Relaxed structures: Na2Mg3Te4

In Na2Mg3Te4, every Mg atom was replaced by Ca, Zn or Cd. Each began in the structure of Na2Mg3Te4, and the atoms and the lattice relaxed within its symmetry.

Na2Zn3Te4 (P-43m), relaxed in LDA (GPAW):
{"group": "P-43m", "cell": {"a": 6.326}, "sites": [["Na", "1a", 0, 0, 0], ["Na", "1b", 0.5, 0.5, 0.5], ["Te", "4e", 0.2473, 0.2473, 0.2473], ["Zn", "3d", 0, 0, 0.5]]}

Na2Cd3Te4 (P-43m), relaxed in LDA (GPAW) (doubtful):
{"group": "P-43m", "cell": {"a": 6.591}, "sites": [["Cd", "3d", 0, 0, 0.5], ["Na", "1a", 0, 0, 0], ["Na", "1b", 0.5, 0.5, 0.5], ["Te", "4e", 0.2488, 0.2488, 0.2488]]}

Na2Cd3Te4 (P-43m), held on the lattice of Na2Mg3Te4, relaxed in LDA (GPAW):
{"group": "P-43m", "cell": {"a": 6.603}, "sites": [["Cd", "3d", 0, 0, 0.5], ["Na", "1a", 0, 0, 0], ["Na", "1b", 0.5, 0.5, 0.5], ["Te", "4e", 0.2485, 0.2485, 0.2485]]}
